Relaxed structures: Immm CsO(011) on Fddd InOF(100)

4 cells of CsO(011) on 2 of InOF(100), with [100] along [010]; the film is strained by +3.9% and −2.0% in the plane and −1.4% along its normal. The learned potential PET-MAD placed the film on the substrate, for up to three pairs of terminations. DFT then relaxed up to 6 Å on each side of the interface, with the rest of the substrate held and the rest of the film rigid, and the same atoms of each slab alone.

The interface (32 Cs, 44 F, 44 In and 76 O atoms), relaxed in r2SCAN+rVV10:
196
Lattice="5.324 6.4843 0 -7.8974 6.4843 0 0 0 53.76" pbc="T T F"
F -6.731 7.365 7.33
F -0.12 7.365 7.33
In 1.622 1.986 8.872
In 0.335 8.47 8.872
O -4.1 8.724 8.856
O 2.511 8.724 8.856
O -4.904 4.08 8.967
O 1.707 4.08 8.967
In -2.83 4.215 9.329
In -4.117 10.7 9.329
F -0.969 5.085 9.456
F -2.255 11.57 9.456
F -0.238 1.673 9.884
F -1.525 8.157 9.884
In -5.718 5.169 10.566
In 0.893 5.169 10.566
O -5.659 7.332 10.62
O 0.952 7.332 10.62
In -3.489 7.76 10.606
In 3.122 7.76 10.606
O -3.494 5.634 10.716
O 3.117 5.634 10.716
F -2.195 3.374 11.375
F -3.482 9.858 11.375
F 1.043 3.311 11.626
F -0.244 9.795 11.626
O -1.085 0.945 12.411
In 1.074 1.32 12.366
O -0.235 5.61 12.377
O -2.372 7.429 12.411
In -0.213 7.805 12.366
O -1.522 12.094 12.377
In -2.377 5.269 12.512
In 4.233 5.269 12.512
F -4.902 8.207 13.227
F 1.709 8.207 13.227
F -4.273 4.923 13.353
F 2.338 4.923 13.353
In -1.709 1.944 14.17
O 0.436 2.356 14.17
O -1.723 4.129 14.17
In 0.422 4.54 14.17
In -2.996 8.429 14.17
O -0.85 8.84 14.17
O -3.01 10.613 14.17
In -0.865 11.024 14.17
F -6.245 6.484 15.05
F -2.939 6.484 15.05
F 0.366 6.484 15.05
F 3.671 6.484 15.05
In 1.597 1.945 15.931
O -2.869 2.356 15.931
O -5.028 4.129 15.931
O 1.582 4.129 15.931
In -2.883 4.54 15.931
In 3.727 4.54 15.931
In 0.31 8.429 15.931
O -4.156 8.84 15.931
F -0.322 1.621 16.811
F -0.965 4.863 16.811
F -1.608 8.105 16.811
F -2.252 11.348 16.811
In -5.657 5.187 17.692
In 0.953 5.187 17.692
O -3.512 5.598 17.692
O 3.098 5.598 17.692
O -5.672 7.371 17.692
O 0.939 7.371 17.692
In -3.527 7.782 17.692
In 3.084 7.782 17.692
F -2.296 3.242 18.573
F 1.009 3.242 18.573
F -3.583 9.726 18.573
F -0.277 9.726 18.573
O -1.08 0.886 19.453
In 1.065 1.298 19.453
In -2.352 5.187 19.453
In 4.259 5.187 19.453
O -6.818 5.598 19.453
O -0.207 5.598 19.453
O -2.366 7.371 19.453
In -0.221 7.782 19.453
F -4.27 4.863 20.334
F 2.34 4.863 20.334
F -4.914 8.105 20.334
F 1.697 8.105 20.334
In -1.709 1.944 21.215
O 0.436 2.356 21.215
O -1.723 4.129 21.215
In 0.422 4.54 21.215
In -2.996 8.429 21.215
O -0.85 8.84 21.215
O -3.01 10.613 21.215
In -0.865 11.024 21.215
F 0.263 6.442 22.12
F -6.315 6.453 22.104
F 3.759 6.536 22.191
F -2.834 6.561 22.264
In -6.241 8.407 22.897
In 0.403 8.41 22.868
O -2.792 2.371 23.016
O 1.551 4.101 23.029
In -2.894 4.547 22.967
In 3.709 4.551 22.962
O -4.115 8.851 22.984
O 0.282 10.585 23.015
F -2.303 11.275 23.994
F -0.198 1.763 24.114
F -1.034 4.77 24.068
F -1.457 8.33 24.075
O -5.635 7.339 24.677
O 0.991 7.369 24.657
In -3.523 7.762 24.719
In -5.657 5.079 24.834
In 0.977 5.099 24.849
O -3.554 5.532 24.772
O 3.072 5.571 24.751
In 3.083 7.8 24.811
F -3.708 9.634 25.744
F -2.426 3.159 25.913
In 0.813 1.235 26.138
F 1.16 3.286 26.106
In -0.456 7.771 26.093
F -0.028 9.803 26.187
In -2.18 5.203 26.352
In -3.529 11.631 26.376
O -6.812 5.627 26.527
O -0.138 5.699 26.535
O -2.424 7.354 26.458
O 4.162 7.307 26.573
F 3.296 4.534 27.977
F -2.778 5.003 28.266
Cs -0.058 3.806 29.149
Cs -3.098 8.613 29.11
Cs -5.486 5.151 29.268
Cs 2.6 6.97 29.336
O -0.157 6.513 30.22
O -5.723 8.056 30.157
O -2.872 11.266 30.341
O -2.775 3.164 30.368
O -4.905 7.434 31.185
O 0.547 5.897 31.321
O -2.128 10.643 31.395
O -2.108 2.573 31.474
Cs -2.376 5.578 31.709
Cs 2.825 3.826 31.838
Cs 0.197 0.6 31.91
Cs 0.28 8.758 31.89
Cs -2.043 2.484 34.319
Cs 0.619 5.726 34.319
Cs -4.661 7.347 34.319
Cs -1.999 10.589 34.319
O -2.228 5.322 34.924
O -7.508 6.943 34.924
O 0.434 8.564 34.924
O -4.846 10.185 34.924
O -1.493 4.724 36.097
O -6.773 6.345 36.097
O 1.169 7.966 36.097
O -4.111 9.587 36.097
Cs 0.94 2.71 36.7
Cs -4.34 4.331 36.7
Cs 3.602 5.952 36.7
Cs -1.678 7.573 36.7
Cs -1.335 4.617 39.106
Cs -6.615 6.238 39.106
Cs 1.327 7.859 39.106
Cs -3.953 9.48 39.106
O 1.098 2.591 39.712
O -4.182 4.212 39.712
O 3.76 5.833 39.712
O -1.52 7.454 39.712
O -3.447 3.614 40.885
O -0.785 6.856 40.885
O -6.065 8.477 40.885
O -3.403 11.72 40.885
Cs -1.014 1.6 41.488
Cs 1.648 4.842 41.488
Cs -3.632 6.463 41.488
Cs -0.969 9.705 41.488
Cs -3.251 3.479 43.911
Cs -0.589 6.721 43.911
Cs -5.869 8.342 43.911
Cs -3.207 11.585 43.911
O -0.82 1.492 44.513
O 1.842 4.734 44.513
O -3.437 6.355 44.513
O -0.775 9.597 44.513
O -0.058 0.862 45.652
O 2.604 4.104 45.652
O -2.675 5.726 45.652
O -0.014 8.968 45.652
Cs -0.149 3.65 46.348
Cs -5.429 5.271 46.348
Cs 2.513 6.892 46.348
Cs -2.767 8.513 46.348

The strained slab of Immm CsO(011) alone (32 Cs and 32 O atoms), relaxed in r2SCAN+rVV10:
64
Lattice="5.324 6.4843 0 -7.8974 6.4843 0 0 0 30.24" pbc="T T F"
Cs -0.148 3.641 6.724
Cs -5.447 5.27 6.72
Cs 2.51 6.885 6.721
Cs -2.784 8.51 6.722
O -2.926 3.208 7.384
O -0.266 6.451 7.387
O -5.561 8.077 7.389
O -2.897 11.317 7.388
O -2.155 2.574 8.504
O 0.506 5.818 8.506
O -4.784 7.439 8.501
O -2.121 10.68 8.501
Cs 0.263 0.58 9.144
Cs 2.927 3.823 9.145
Cs -2.346 5.444 9.134
Cs 0.317 8.687 9.135
Cs -1.981 2.439 11.543
Cs 0.681 5.681 11.543
Cs -4.599 7.302 11.543
Cs -1.937 10.544 11.543
O -2.166 5.277 12.148
O -7.446 6.898 12.148
O 0.496 8.519 12.148
O -4.784 10.14 12.148
O -1.431 4.679 13.321
O -6.711 6.3 13.321
O 1.231 7.921 13.321
O -4.049 9.542 13.321
Cs 1.002 2.665 13.925
Cs -4.277 4.286 13.925
Cs 3.664 5.907 13.925
Cs -1.615 7.528 13.925
Cs -1.273 4.572 16.331
Cs -6.553 6.193 16.331
Cs 1.389 7.814 16.331
Cs -3.891 9.435 16.331
O 1.16 2.546 16.936
O -4.12 4.167 16.936
O 3.822 5.788 16.936
O -1.458 7.409 16.936
O -3.385 3.569 18.109
O -0.723 6.811 18.109
O -6.003 8.432 18.109
O -3.341 11.675 18.109
Cs -0.952 1.555 18.713
Cs 1.71 4.797 18.713
Cs -3.569 6.418 18.713
Cs -0.907 9.66 18.713
Cs -3.189 3.434 21.135
Cs -0.527 6.676 21.135
Cs -5.807 8.297 21.135
Cs -3.145 11.54 21.135
O -0.758 1.447 21.738
O 1.904 4.689 21.738
O -3.375 6.31 21.738
O -0.713 9.552 21.738
O 0.004 0.817 22.877
O 2.666 4.06 22.877
O -2.613 5.681 22.877
O 0.049 8.923 22.877
Cs -0.087 3.605 23.573
Cs -5.367 5.226 23.573
Cs 2.575 6.847 23.573
Cs -2.705 8.468 23.573
